Relaxed surfaces of PtAu15 (P-6m2)

Miller indices refer to the conventional cell with roughly a = 5.8 Å, c = 9.8 Å. A slab's termination, or an adsorbate's site, needn't be the most stable one. Unless it was free, the lattice is the bulk crystal's, which may come from another functional.

A (0001) slab (15 Au and 1 Pt atoms), relaxed in RPBE with the first 8 atoms held:
16
Lattice="5.8473 0 0 -2.9236 5.0639 0 0 0 21.6766" pbc="T T F"
Au 0 3.376 5.829
Au 1.46 0.843 5.896
Au 4.388 0.843 5.896
Au 2.924 3.379 5.896
Pt 0 0 8.357
Au -1.456 2.535 8.357
Au 1.456 2.535 8.357
Au 0 5.058 8.357
Au 1.451 0.838 10.79
Au 4.396 0.838 10.79
Au 0 3.376 10.833
Au 2.924 3.388 10.79
Au 0 0 13.349
Au 2.924 0.003 13.325
Au 1.465 2.53 13.325
Au 4.383 2.53 13.325

A (0001) slab with O added as an adsorbate (45 Au, 1 O and 3 Pt atoms), relaxed in RPBE with the first 24 atoms held:
49
Lattice="0 10.1278 0 -8.7709 5.0639 0 0 0 21.6766" pbc="T T F"
Au 0 0 5.816
Au -4.382 2.53 5.835
Au -1.465 2.53 5.835
Au -5.847 5.067 5.835
Au -2.924 5.064 5.816
Au 0 5.067 5.835
Au -7.306 7.594 5.835
Au -4.389 7.594 5.835
Au -1.459 7.594 5.835
Au -5.847 10.128 5.816
Au -2.924 10.131 5.835
Au -7.312 12.658 5.835
Au -5.847 3.376 8.322
Au 0 3.376 8.322
Au -2.924 8.44 8.322
Au -1.454 0.839 8.37
Au -2.924 3.385 8.37
Au -7.317 5.903 8.37
Au -4.377 5.903 8.37
Au -1.47 5.903 8.37
Au -5.847 8.449 8.37
Au 0 8.449 8.37
Au -7.301 10.967 8.37
Au -4.394 10.967 8.37
Au -4.393 2.544 10.778
Au -1.448 2.532 10.778
Pt -8.764 5.068 10.817
Au -5.847 5.072 10.818
Pt -2.931 5.068 10.817
Au -7.302 7.592 10.818
Au -4.392 7.592 10.818
Au -1.476 7.596 10.778
Au -8.764 10.116 10.778
Pt -5.847 10.119 10.817
Au -2.931 10.116 10.778
Au -7.302 12.672 10.778
Au -2.896 3.339 13.252
Au -0.022 3.389 13.259
Au -7.458 5.822 13.274
Au -4.237 5.822 13.274
Au -1.416 5.902 13.252
Au -0.028 8.403 13.252
Au -2.902 8.452 13.259
Au -5.847 8.612 13.274
Au -7.327 11.015 13.252
Au -4.367 11.015 13.252
Au -1.508 10.966 13.252
Au -5.847 13.478 13.259
O -5.847 6.752 14.381

A (0001) slab with O added as an adsorbate (45 Au, 1 O and 3 Pt atoms), relaxed in RPBE with the first 24 atoms held:
49
Lattice="0 10.1278 0 -8.7709 5.0639 0 0 0 21.6766" pbc="T T F"
Au -5.847 3.376 5.829
Au 0 3.376 5.829
Au -2.924 8.44 5.829
Au -1.46 0.843 5.896
Au -2.924 3.379 5.896
Au -7.311 5.907 5.896
Au -4.383 5.907 5.896
Au -1.464 5.907 5.896
Au -5.847 8.442 5.896
Au 0 8.442 5.896
Au -7.307 10.97 5.896
Au -4.388 10.97 5.896
Pt 0 0 8.357
Au -4.391 2.535 8.357
Au -1.456 2.535 8.357
Au -5.847 5.058 8.357
Pt -2.924 5.064 8.357
Au 0 5.058 8.357
Au -7.315 7.599 8.357
Au -4.38 7.599 8.357
Au -1.467 7.599 8.357
Pt -5.847 10.128 8.357
Au -2.924 10.121 8.357
Au -7.304 12.663 8.357
Au -1.443 0.833 10.82
Au -5.875 3.392 10.841
Au -2.941 3.392 10.752
Au -0.006 3.376 10.783
Au -7.326 5.892 10.795
Au -4.392 5.894 10.822
Au -1.482 5.908 10.753
Au -2.926 8.445 10.783
Au -5.857 8.457 10.753
Au -7.3 10.985 10.822
Au -4.408 10.979 10.752
Au -8.765 13.526 10.795
Au -4.374 2.525 13.222
Au -7.304 7.61 13.219
Au -1.471 7.585 13.219
Au -1.502 2.571 13.289
Au -0.02 5.011 13.286
Au -2.872 5.073 13.311
Au -4.349 7.64 13.286
Au -5.829 10.078 13.311
Au -2.977 10.143 13.289
Au -0.17 0.098 13.395
Au -5.688 5.169 13.363
Au -7.32 12.469 13.363
O -7.309 4.22 14.425

A (0001) slab with O2H added as an adsorbate (45 Au, 1 H, 2 O and 3 Pt atoms), relaxed in RPBE with the first 24 atoms held:
51
Lattice="0 10.1278 0 -8.7709 5.0639 0 0 0 21.6766" pbc="T T F"
Au 0 0 5.816
Au -4.382 2.53 5.835
Au -1.465 2.53 5.835
Au -5.847 5.067 5.835
Au -2.924 5.064 5.816
Au 0 5.067 5.835
Au -7.306 7.594 5.835
Au -4.389 7.594 5.835
Au -1.459 7.594 5.835
Au -5.847 10.128 5.816
Au -2.924 10.131 5.835
Au -7.312 12.658 5.835
Au -5.847 3.376 8.322
Au 0 3.376 8.322
Au -2.924 8.44 8.322
Au -1.454 0.839 8.37
Au -2.924 3.385 8.37
Au -7.317 5.903 8.37
Au -4.377 5.903 8.37
Au -1.47 5.903 8.37
Au -5.847 8.449 8.37
Au 0 8.449 8.37
Au -7.301 10.967 8.37
Au -4.394 10.967 8.37
Au -1.465 2.525 10.82
Pt -2.922 5.045 10.795
Au -5.842 5.051 10.783
Au -0.002 5.052 10.783
Au -7.316 7.596 10.783
Au -4.376 7.602 10.781
Au -1.468 7.602 10.781
Pt -5.837 10.131 10.792
Au -2.922 10.135 10.83
Pt -0.008 10.131 10.791
Au -7.299 12.659 10.783
Au -4.379 12.653 10.821
Au -1.266 0.752 13.202
Au -2.919 3.562 13.201
Au -4.574 10.879 13.204
Au -7.235 5.891 13.271
Au -4.392 5.961 13.27
Au -1.449 5.961 13.269
Au -8.749 8.445 13.267
Au -5.879 8.392 13.269
Au -2.92 8.43 13.266
Au -7.377 10.955 13.271
Au -8.732 13.456 13.269
Au -5.862 13.509 13.268
O -2.92 11.787 14.644
O -2.915 1.829 16.113
H -2.899 11.022 16.4

A (0001) slab with O2H added as an adsorbate (45 Au, 1 H, 2 O and 3 Pt atoms), relaxed in RPBE with the first 24 atoms held:
51
Lattice="0 10.1278 0 -8.7709 5.0639 0 0 0 21.6766" pbc="T T F"
Au -5.847 3.376 5.829
Au 0 3.376 5.829
Au -2.924 8.44 5.829
Au -1.46 0.843 5.896
Au -2.924 3.379 5.896
Au -7.311 5.907 5.896
Au -4.383 5.907 5.896
Au -1.464 5.907 5.896
Au -5.847 8.442 5.896
Au 0 8.442 5.896
Au -7.307 10.97 5.896
Au -4.388 10.97 5.896
Pt 0 0 8.357
Au -4.391 2.535 8.357
Au -1.456 2.535 8.357
Au -5.847 5.058 8.357
Pt -2.924 5.064 8.357
Au 0 5.058 8.357
Au -7.315 7.599 8.357
Au -4.38 7.599 8.357
Au -1.467 7.599 8.357
Pt -5.847 10.128 8.357
Au -2.924 10.121 8.357
Au -7.304 12.663 8.357
Au -2.918 3.386 10.77
Au -7.318 5.918 10.813
Au -4.369 5.896 10.776
Au -1.467 5.892 10.773
Au -5.87 8.433 10.824
Au -2.923 8.435 10.801
Au -7.295 10.959 10.774
Au -4.397 10.952 10.767
Au -1.445 10.961 10.776
Au -8.762 13.518 10.771
Au -5.844 13.5 10.803
Au -8.75 8.424 10.853
Au -4.383 2.532 13.296
Au -1.499 2.523 13.258
Au -5.821 5.045 13.26
Au -2.909 5.059 13.314
Au -0.002 5.093 13.269
Au -4.345 7.588 13.265
Au -1.452 7.592 13.296
Au -2.929 10.125 13.289
Au -0.021 10.101 13.28
Au -5.83 10.162 13.284
Au -7.308 12.668 13.29
Au -7.295 7.598 13.381
O -7.526 7.465 15.552
O -6.321 7.665 16.289
H -6.398 8.606 16.552

A (0001) slab with O2H added as an adsorbate (45 Au, 1 H, 2 O and 3 Pt atoms), relaxed in RPBE with the first 24 atoms held:
51
Lattice="0 10.1278 0 -8.7709 5.0639 0 0 0 21.6766" pbc="T T F"
Au 0 0 5.816
Au -4.382 2.53 5.835
Au -1.465 2.53 5.835
Au -5.847 5.067 5.835
Au -2.924 5.064 5.816
Au 0 5.067 5.835
Au -7.306 7.594 5.835
Au -4.389 7.594 5.835
Au -1.459 7.594 5.835
Au -5.847 10.128 5.816
Au -2.924 10.131 5.835
Au -7.312 12.658 5.835
Au -5.847 3.376 8.322
Au 0 3.376 8.322
Au -2.924 8.44 8.322
Au -1.454 0.839 8.37
Au -2.924 3.385 8.37
Au -7.317 5.903 8.37
Au -4.377 5.903 8.37
Au -1.47 5.903 8.37
Au -5.847 8.449 8.37
Au 0 8.449 8.37
Au -7.301 10.967 8.37
Au -4.394 10.967 8.37
Au -4.384 2.539 10.779
Au -1.456 2.546 10.781
Pt -8.739 5.093 10.819
Au -5.847 5.063 10.806
Pt -2.957 5.093 10.822
Au -0.01 5.058 10.779
Au -7.307 7.6 10.82
Au -4.39 7.6 10.822
Au -1.467 7.609 10.781
Pt -5.847 10.126 10.764
Au -2.913 10.123 10.78
Au -7.311 12.666 10.778
Au -7.39 5.806 13.236
Au -4.297 5.804 13.238
Au -5.852 8.592 13.177
Au -5.847 13.393 13.235
Au -2.89 3.318 13.258
Au -0.009 3.365 13.285
Au -1.448 5.882 13.256
Au -2.914 8.429 13.275
Au -0.031 8.385 13.255
Au -1.472 10.946 13.254
Au -7.354 10.977 13.261
Au -4.342 10.975 13.258
O -5.854 5.988 14.999
O -5.762 7.353 15.561
H -6.616 7.411 16.033

A (0001) slab with OH added as an adsorbate (45 Au, 1 H, 1 O and 3 Pt atoms), relaxed in RPBE with the first 24 atoms held:
50
Lattice="0 10.1278 0 -8.7709 5.0639 0 0 0 21.6766" pbc="T T F"
Au 0 0 5.816
Au -4.382 2.53 5.835
Au -1.465 2.53 5.835
Au -5.847 5.067 5.835
Au -2.924 5.064 5.816
Au 0 5.067 5.835
Au -7.306 7.594 5.835
Au -4.389 7.594 5.835
Au -1.459 7.594 5.835
Au -5.847 10.128 5.816
Au -2.924 10.131 5.835
Au -7.312 12.658 5.835
Au -5.847 3.376 8.322
Au 0 3.376 8.322
Au -2.924 8.44 8.322
Au -1.454 0.839 8.37
Au -2.924 3.385 8.37
Au -7.317 5.903 8.37
Au -4.377 5.903 8.37
Au -1.47 5.903 8.37
Au -5.847 8.449 8.37
Au 0 8.449 8.37
Au -7.301 10.967 8.37
Au -4.394 10.967 8.37
Pt -5.847 10.145 10.745
Au -4.38 2.545 10.779
Au -1.456 2.55 10.786
Pt -8.733 5.103 10.842
Au -5.847 5.069 10.823
Pt -2.962 5.103 10.842
Au -0.011 5.06 10.778
Au -7.311 7.602 10.804
Au -4.384 7.602 10.804
Au -1.468 7.614 10.786
Au -2.912 10.124 10.778
Au -7.315 12.673 10.779
Au -5.847 8.528 13.143
Au -5.847 13.353 13.216
Au -2.896 3.289 13.256
Au -0.001 3.336 13.297
Au -7.408 5.796 13.272
Au -4.286 5.796 13.272
Au -1.438 5.852 13.257
Au -2.922 8.4 13.297
Au -0.028 8.353 13.256
Au -7.341 10.928 13.264
Au -4.354 10.928 13.264
Au -1.486 10.915 13.257
O -5.847 5.904 14.939
H -5.847 6.806 15.31

A (0001) slab with OH added as an adsorbate (45 Au, 1 H, 1 O and 3 Pt atoms), relaxed in RPBE with the first 24 atoms held:
50
Lattice="0 10.1278 0 -8.7709 5.0639 0 0 0 21.6766" pbc="T T F"
Au 0 0 5.816
Au -4.382 2.53 5.835
Au -1.465 2.53 5.835
Au -5.847 5.067 5.835
Au -2.924 5.064 5.816
Au 0 5.067 5.835
Au -7.306 7.594 5.835
Au -4.389 7.594 5.835
Au -1.459 7.594 5.835
Au -5.847 10.128 5.816
Au -2.924 10.131 5.835
Au -7.312 12.658 5.835
Au -5.847 3.376 8.322
Au 0 3.376 8.322
Au -2.924 8.44 8.322
Au -1.454 0.839 8.37
Au -2.924 3.385 8.37
Au -7.317 5.903 8.37
Au -4.377 5.903 8.37
Au -1.47 5.903 8.37
Au -5.847 8.449 8.37
Au 0 8.449 8.37
Au -7.301 10.967 8.37
Au -4.394 10.967 8.37
Au -4.391 2.543 10.78
Au -1.449 2.531 10.779
Pt -8.762 5.069 10.796
Au -5.847 5.075 10.828
Pt -2.933 5.069 10.796
Au -7.299 7.589 10.827
Au -4.396 7.589 10.827
Au -1.475 7.595 10.779
Au -8.764 10.117 10.779
Pt -5.847 10.117 10.796
Au -2.931 10.117 10.779
Au -7.303 12.671 10.78
Au -7.513 5.789 13.213
Au -4.182 5.789 13.213
Au -5.847 8.675 13.212
Au -2.874 3.322 13.271
Au -0.012 3.382 13.258
Au -1.392 5.891 13.271
Au -2.912 8.446 13.258
Au -0.049 8.386 13.271
Au -7.33 11.04 13.271
Au -4.364 11.04 13.271
Au -1.532 10.954 13.271
Au -5.847 13.488 13.258
O -5.847 6.75 14.535
H -5.847 6.748 15.509

A (0001) slab with OH added as an adsorbate (45 Au, 1 H, 1 O and 3 Pt atoms), relaxed in RPBE with the first 24 atoms held:
50
Lattice="0 10.1278 0 -8.7709 5.0639 0 0 0 21.6766" pbc="T T F"
Au 0 0 5.816
Au -4.382 2.53 5.835
Au -1.465 2.53 5.835
Au -5.847 5.067 5.835
Au -2.924 5.064 5.816
Au 0 5.067 5.835
Au -7.306 7.594 5.835
Au -4.389 7.594 5.835
Au -1.459 7.594 5.835
Au -5.847 10.128 5.816
Au -2.924 10.131 5.835
Au -7.312 12.658 5.835
Au -5.847 3.376 8.322
Au 0 3.376 8.322
Au -2.924 8.44 8.322
Au -1.454 0.839 8.37
Au -2.924 3.385 8.37
Au -7.317 5.903 8.37
Au -4.377 5.903 8.37
Au -1.47 5.903 8.37
Au -5.847 8.449 8.37
Au 0 8.449 8.37
Au -7.301 10.967 8.37
Au -4.394 10.967 8.37
Pt 0 0.006 10.778
Au -1.44 2.544 10.834
Au 0 5.028 10.841
Au -5.844 5.059 10.783
Pt -2.921 5.063 10.772
Au -7.331 7.608 10.834
Au -4.38 7.598 10.784
Au -1.464 7.599 10.781
Pt -5.85 10.127 10.772
Au -2.927 10.123 10.783
Au -7.307 12.663 10.781
Au -4.391 12.662 10.784
Au -2.97 3.411 13.211
Au -7.307 5.859 13.205
Au -4.407 5.929 13.248
Au -1.508 5.951 13.213
Au 0 8.423 13.249
Au -5.801 8.475 13.211
Au -1.464 10.923 13.205
Au -7.262 11.015 13.213
Au -4.364 10.993 13.248
Au -5.844 3.382 13.333
Au -2.927 8.446 13.333
Au 0 3.416 13.354
O 0 3.168 15.43
H 0 4.067 15.808

A (0001) slab (15 Au and 1 Pt atoms), relaxed in r2SCAN with the first 8 atoms held:
16
Lattice="5.757 0 0 -2.8785 4.9857 0 0 0 21.5175" pbc="T T F"
Au 0 3.324 5.831
Au 1.438 0.83 5.889
Au 4.319 0.83 5.889
Au 2.879 3.326 5.889
Pt 0 0 8.303
Au -1.434 2.496 8.303
Au 1.434 2.496 8.303
Au 0 4.98 8.303
Au 1.429 0.825 10.688
Au 4.328 0.825 10.688
Au 0 3.324 10.724
Au 2.879 3.335 10.688
Au 0 0 13.183
Au 2.879 0.003 13.161
Au 1.442 2.491 13.161
Au 4.315 2.491 13.161

A (0001) slab with O added as an adsorbate (45 Au, 1 O and 3 Pt atoms), relaxed in r2SCAN with the first 24 atoms held:
49
Lattice="0 9.9715 0 -8.6355 4.9857 0 0 0 21.5175" pbc="T T F"
Au 0 0 5.82
Au -4.315 2.491 5.837
Au -1.442 2.491 5.837
Au -5.757 4.989 5.837
Au -2.879 4.986 5.82
Au 0 4.989 5.837
Au -7.193 7.477 5.837
Au -4.321 7.477 5.837
Au -1.436 7.477 5.837
Au -5.757 9.971 5.82
Au -2.879 9.975 5.837
Au -7.199 12.463 5.837
Au -1.432 0.827 8.313
Au -5.757 3.324 8.271
Au -2.879 3.332 8.313
Au 0 3.324 8.271
Au -7.204 5.812 8.313
Au -4.31 5.812 8.313
Au -1.447 5.812 8.313
Au -5.757 8.318 8.313
Au -2.879 8.31 8.271
Au 0 8.318 8.313
Au -7.189 10.798 8.313
Au -4.325 10.798 8.313
Au -4.325 2.504 10.68
Au -1.426 2.493 10.68
Pt -8.627 4.991 10.72
Au -5.757 4.994 10.714
Pt -2.887 4.991 10.72
Au -7.189 7.474 10.714
Au -4.325 7.474 10.714
Au -1.452 7.479 10.68
Au -8.63 9.96 10.68
Pt -5.757 9.962 10.72
Au -2.885 9.96 10.68
Au -7.189 12.475 10.68
Au -2.846 3.284 13.109
Au -0.017 3.333 13.11
Au -7.346 5.73 13.118
Au -4.168 5.73 13.118
Au -1.389 5.809 13.109
Au -2.862 8.319 13.11
Au -0.032 8.27 13.109
Au -5.757 8.482 13.118
Au -1.49 10.795 13.109
Au -7.215 10.85 13.109
Au -4.299 10.85 13.109
Au -5.757 13.276 13.11
O -5.757 6.648 14.198

A (0001) slab with O added as an adsorbate (45 Au, 1 O and 3 Pt atoms), relaxed in r2SCAN with the first 24 atoms held:
49
Lattice="0 9.9715 0 -8.6355 4.9857 0 0 0 21.5175" pbc="T T F"
Au -5.757 3.324 5.831
Au 0 3.324 5.831
Au -2.879 8.31 5.831
Au -1.438 0.83 5.889
Au -2.879 3.326 5.889
Au -7.198 5.816 5.889
Au -4.316 5.816 5.889
Au -1.441 5.816 5.889
Au -5.757 8.311 5.889
Au 0 8.311 5.889
Au -7.195 10.801 5.889
Au -4.319 10.801 5.889
Pt 0 0 8.303
Au -4.323 2.496 8.303
Au -1.434 2.496 8.303
Au -5.757 4.98 8.303
Pt -2.879 4.986 8.303
Au 0 4.98 8.303
Au -7.201 7.481 8.303
Au -4.313 7.481 8.303
Au -1.444 7.481 8.303
Pt -5.757 9.971 8.303
Au -2.879 9.966 8.303
Au -7.191 12.467 8.303
Au -1.427 0.824 10.717
Au -5.792 3.344 10.74
Au -2.903 3.343 10.659
Au -0.011 3.324 10.684
Au -7.218 5.801 10.701
Au -4.33 5.808 10.718
Au -1.46 5.822 10.66
Au -5.772 8.325 10.66
Au -2.885 8.319 10.684
Au -7.195 10.818 10.718
Au -4.346 10.814 10.659
Au -8.633 13.322 10.701
Au -4.327 2.498 13.078
Au -1.499 2.54 13.131
Au -0.028 4.929 13.132
Au -7.202 7.486 13.074
Au -4.283 7.531 13.132
Au -1.449 7.479 13.074
Au -2.949 9.999 13.131
Au -0.19 0.11 13.235
Au -2.831 5.008 13.155
Au -5.599 5.101 13.196
Au -5.752 9.919 13.155
Au -7.217 12.27 13.196
O -7.205 4.16 14.216

A (0001) slab with O2H added as an adsorbate (45 Au, 1 H, 2 O and 3 Pt atoms), relaxed in r2SCAN with the first 24 atoms held:
51
Lattice="0 9.9715 0 -8.6355 4.9857 0 0 0 21.5175" pbc="T T F"
Au 0 0 5.82
Au -4.315 2.491 5.837
Au -1.442 2.491 5.837
Au -5.757 4.989 5.837
Au -2.879 4.986 5.82
Au 0 4.989 5.837
Au -7.193 7.477 5.837
Au -4.321 7.477 5.837
Au -1.436 7.477 5.837
Au -5.757 9.971 5.82
Au -2.879 9.975 5.837
Au -7.199 12.463 5.837
Au -1.432 0.827 8.313
Au -5.757 3.324 8.271
Au -2.879 3.332 8.313
Au 0 3.324 8.271
Au -7.204 5.812 8.313
Au -4.31 5.812 8.313
Au -1.447 5.812 8.313
Au -5.757 8.318 8.313
Au -2.879 8.31 8.271
Au 0 8.318 8.313
Au -7.189 10.798 8.313
Au -4.325 10.798 8.313
Au -4.317 2.496 10.681
Au -1.433 2.502 10.68
Pt -8.61 5.008 10.713
Au -5.757 4.983 10.709
Pt -2.905 5.008 10.716
Au -0.005 4.976 10.681
Au -7.191 7.475 10.725
Au -4.325 7.474 10.727
Au -1.446 7.486 10.68
Pt -5.757 9.957 10.678
Au -2.873 9.963 10.682
Au -7.196 12.466 10.681
Au -5.759 8.506 13.034
Au -2.832 3.268 13.118
Au -0.005 3.316 13.129
Au -7.305 5.703 13.078
Au -4.203 5.704 13.084
Au -1.416 5.792 13.114
Au -2.872 8.303 13.119
Au -0.045 8.254 13.114
Au -7.247 10.835 13.122
Au -4.267 10.834 13.119
Au -1.459 10.78 13.113
Au -5.756 13.206 13.093
O -5.762 5.977 14.726
O -5.682 7.37 15.173
H -6.519 7.46 15.654

A (0001) slab with O2H added as an adsorbate (45 Au, 1 H, 2 O and 3 Pt atoms), relaxed in r2SCAN with the first 24 atoms held:
51
Lattice="0 9.9715 0 -8.6355 4.9857 0 0 0 21.5175" pbc="T T F"
Au -5.757 3.324 5.831
Au 0 3.324 5.831
Au -2.879 8.31 5.831
Au -1.438 0.83 5.889
Au -2.879 3.326 5.889
Au -7.198 5.816 5.889
Au -4.316 5.816 5.889
Au -1.441 5.816 5.889
Au -5.757 8.311 5.889
Au 0 8.311 5.889
Au -7.195 10.801 5.889
Au -4.319 10.801 5.889
Pt 0 0 8.303
Au -4.323 2.496 8.303
Au -1.434 2.496 8.303
Au -5.757 4.98 8.303
Pt -2.879 4.986 8.303
Au 0 4.98 8.303
Au -7.201 7.481 8.303
Au -4.313 7.481 8.303
Au -1.444 7.481 8.303
Pt -5.757 9.971 8.303
Au -2.879 9.966 8.303
Au -7.191 12.467 8.303
Au -1.428 0.826 10.689
Au -5.75 3.321 10.69
Au -2.856 3.317 10.716
Au -7.21 5.812 10.691
Au -4.305 5.799 10.671
Au -1.455 5.803 10.68
Au -5.779 8.304 10.715
Au -2.887 8.306 10.691
Au -0.002 8.312 10.667
Au -7.184 10.79 10.682
Au -4.333 10.786 10.67
Au 0 3.319 10.755
Au -4.343 2.515 13.142
Au -1.526 2.507 13.132
Au -5.735 4.996 13.131
Au -0.003 5.134 13.068
Au -7.108 7.491 13.128
Au -4.296 7.501 13.145
Au -1.465 7.537 13.148
Au -0.002 9.949 13.097
Au -2.904 9.982 13.128
Au -7.175 12.523 13.146
Au -2.891 5.035 13.155
Au -5.75 10.02 13.15
O -0.011 2.619 14.871
O -8.558 8.962 15.395
H -0.747 4.031 15.9

A (0001) slab with OH added as an adsorbate (45 Au, 1 H, 1 O and 3 Pt atoms), relaxed in r2SCAN with the first 24 atoms held:
50
Lattice="0 9.9715 0 -8.6355 4.9857 0 0 0 21.5175" pbc="T T F"
Au 0 0 5.82
Au -4.315 2.491 5.837
Au -1.442 2.491 5.837
Au -5.757 4.989 5.837
Au -2.879 4.986 5.82
Au 0 4.989 5.837
Au -7.193 7.477 5.837
Au -4.321 7.477 5.837
Au -1.436 7.477 5.837
Au -5.757 9.971 5.82
Au -2.879 9.975 5.837
Au -7.199 12.463 5.837
Au -1.432 0.827 8.313
Au -5.757 3.324 8.271
Au -2.879 3.332 8.313
Au 0 3.324 8.271
Au -7.204 5.812 8.313
Au -4.31 5.812 8.313
Au -1.447 5.812 8.313
Au -5.757 8.318 8.313
Au -2.879 8.31 8.271
Au 0 8.318 8.313
Au -7.189 10.798 8.313
Au -4.325 10.798 8.313
Au -4.324 2.504 10.682
Au -1.428 2.492 10.682
Pt -8.628 4.991 10.697
Au -5.758 4.998 10.727
Pt -2.888 4.991 10.697
Au -7.187 7.473 10.727
Au -4.329 7.473 10.727
Au -1.453 7.478 10.682
Au -8.63 9.961 10.682
Pt -5.758 9.962 10.697
Au -2.887 9.962 10.682
Au -7.192 12.475 10.682
Au -2.828 3.271 13.127
Au -0.009 3.328 13.112
Au -7.398 5.701 13.067
Au -4.119 5.701 13.067
Au -1.369 5.798 13.127
Au -2.873 8.314 13.112
Au -0.054 8.257 13.128
Au -5.758 8.541 13.067
Au -1.512 10.784 13.128
Au -7.217 10.874 13.128
Au -4.3 10.874 13.128
Au -5.759 13.287 13.112
O -5.757 6.647 14.343
H -5.754 6.646 15.307

A (0001) slab with OH added as an adsorbate (45 Au, 1 H, 1 O and 3 Pt atoms), relaxed in r2SCAN with the first 24 atoms held:
50
Lattice="0 9.9715 0 -8.6355 4.9857 0 0 0 21.5175" pbc="T T F"
Au -5.757 3.324 5.831
Au 0 3.324 5.831
Au -2.879 8.31 5.831
Au -1.438 0.83 5.889
Au -2.879 3.326 5.889
Au -7.198 5.816 5.889
Au -4.316 5.816 5.889
Au -1.441 5.816 5.889
Au -5.757 8.311 5.889
Au 0 8.311 5.889
Au -7.195 10.801 5.889
Au -4.319 10.801 5.889
Pt 0 0 8.303
Au -4.323 2.496 8.303
Au -1.434 2.496 8.303
Au -5.757 4.98 8.303
Pt -2.879 4.986 8.303
Au 0 4.98 8.303
Au -7.201 7.481 8.303
Au -4.313 7.481 8.303
Au -1.444 7.481 8.303
Pt -5.757 9.971 8.303
Au -2.879 9.966 8.303
Au -7.191 12.467 8.303
Au -1.417 0.827 10.715
Au -2.87 3.334 10.694
Au 0 3.292 10.75
Au -7.219 5.813 10.715
Au -4.31 5.81 10.666
Au -1.447 5.799 10.663
Au -5.766 8.32 10.694
Au -2.875 8.307 10.691
Au 0 8.328 10.698
Au -7.188 10.785 10.663
Au -4.326 10.795 10.666
Au -5.761 13.293 10.691
Au -1.652 2.598 13.113
Au -5.752 4.987 13.086
Au 0 4.976 13.086
Au -6.984 7.584 13.113
Au -2.884 9.973 13.086
Au -2.933 5.035 13.184
Au -1.454 7.394 13.152
Au -4.238 7.498 13.164
Au 0 9.722 13.159
Au -5.703 10.021 13.184
Au -7.182 12.38 13.152
Au -4.397 12.484 13.164
O 0 1.66 14.399
H 0 1.645 15.363

A (0001) slab with OH added as an adsorbate (45 Au, 1 H, 1 O and 3 Pt atoms), relaxed in r2SCAN with the first 24 atoms held:
50
Lattice="0 9.9715 0 -8.6355 4.9857 0 0 0 21.5175" pbc="T T F"
Au 0 0 5.82
Au -4.315 2.491 5.837
Au -1.442 2.491 5.837
Au -5.757 4.989 5.837
Au -2.879 4.986 5.82
Au 0 4.989 5.837
Au -7.193 7.477 5.837
Au -4.321 7.477 5.837
Au -1.436 7.477 5.837
Au -5.757 9.971 5.82
Au -2.879 9.975 5.837
Au -7.199 12.463 5.837
Au -1.432 0.827 8.313
Au -5.757 3.324 8.271
Au -2.879 3.332 8.313
Au 0 3.324 8.271
Au -7.204 5.812 8.313
Au -4.31 5.812 8.313
Au -1.447 5.812 8.313
Au -5.757 8.318 8.313
Au -2.879 8.31 8.271
Au 0 8.318 8.313
Au -7.189 10.798 8.313
Au -4.325 10.798 8.313
Pt -0.03 0.037 10.734
Au -4.316 2.499 10.705
Au -1.441 2.499 10.705
Au -5.765 4.983 10.679
Pt -2.879 5.005 10.652
Au -7.203 7.496 10.687
Au -4.323 7.494 10.682
Au -1.434 7.494 10.682
Au -8.628 9.969 10.679
Pt -5.727 10.008 10.734
Au -2.879 9.979 10.725
Au -7.19 12.482 10.687
Au -2.879 3.405 13.008
Au -0.003 3.277 13.144
Au -7.159 5.751 13.111
Au -4.343 5.772 13.121
Au -1.414 5.772 13.121
Au -5.789 8.211 13.113
Au -2.879 8.17 13.077
Au -7.233 10.736 13.111
Au -4.439 10.679 13.113
Au -1.318 10.679 13.113
Au -8.604 13.197 13.113
Au -5.754 13.248 13.144
O -2.879 10.825 14.696
H -2.879 1.721 15.12

A (0001) slab with OH added as an adsorbate (45 Au, 1 H, 1 O and 3 Pt atoms), relaxed in r2SCAN with the first 24 atoms held:
50
Lattice="0 9.9715 0 -8.6355 4.9857 0 0 0 21.5175" pbc="T T F"
Au 0 0 5.82
Au -4.315 2.491 5.837
Au -1.442 2.491 5.837
Au -5.757 4.989 5.837
Au -2.879 4.986 5.82
Au 0 4.989 5.837
Au -7.193 7.477 5.837
Au -4.321 7.477 5.837
Au -1.436 7.477 5.837
Au -5.757 9.971 5.82
Au -2.879 9.975 5.837
Au -7.199 12.463 5.837
Au -1.432 0.827 8.313
Au -5.757 3.324 8.271
Au -2.879 3.332 8.313
Au 0 3.324 8.271
Au -7.204 5.812 8.313
Au -4.31 5.812 8.313
Au -1.447 5.812 8.313
Au -5.757 8.318 8.313
Au -2.879 8.31 8.271
Au 0 8.318 8.313
Au -7.189 10.798 8.313
Au -4.325 10.798 8.313
Pt 0 0.006 10.682
Au -4.322 2.498 10.687
Au -1.42 2.507 10.728
Au -5.755 4.984 10.686
Pt -2.876 4.988 10.677
Au 0 4.959 10.729
Au -7.215 7.492 10.728
Au -4.313 7.483 10.687
Au -1.442 7.484 10.685
Pt -5.759 9.974 10.677
Au -2.881 9.969 10.686
Au -7.194 12.47 10.685
Au -2.923 3.354 13.075
Au -7.193 5.773 13.068
Au -4.338 5.836 13.104
Au -1.48 5.856 13.076
Au -5.713 8.34 13.075
Au 0 8.294 13.106
Au -7.156 10.842 13.076
Au -4.298 10.822 13.104
Au -1.442 10.759 13.068
Au -5.755 3.33 13.177
Au 0 3.354 13.154
Au -2.88 8.316 13.177
O 0 3.14 15.194
H 0 4.032 15.562

A (0001) slab (30 Au and 2 Pt atoms), relaxed in r2SCAN with the first 16 atoms held:
32
Lattice="5.757 0 0 -2.8785 4.9857 0 0 0 31.2263" pbc="T T F"
Au 1.432 0.827 11.954
Au 4.325 0.827 11.954
Au 0 3.324 11.996
Au 2.879 3.332 11.954
Au 0 0 14.408
Au 2.879 0.008 14.408
Au 1.446 2.489 14.408
Au 4.311 2.489 14.408
Au 0 3.324 16.819
Au 1.432 0.827 16.861
Au 4.325 0.827 16.861
Au 2.879 3.332 16.861
Pt 0 0 19.262
Au -1.434 2.496 19.262
Au 1.434 2.496 19.262
Au 0 4.98 19.262
Au 1.437 0.83 7.14
Au 4.32 0.83 7.14
Au 0 3.324 7.079
Au 2.879 3.327 7.14
Pt 0 0 9.57
Au -1.434 2.496 9.556
Au 1.434 2.496 9.556
Au 0 4.979 9.556
Au 1.431 0.826 21.665
Au 4.326 0.826 21.665
Au 0 3.324 21.695
Au 2.879 3.333 21.665
Au 2.879 0.002 24.14
Au 1.441 2.492 24.14
Au 4.316 2.492 24.14
Au 0 0 24.158
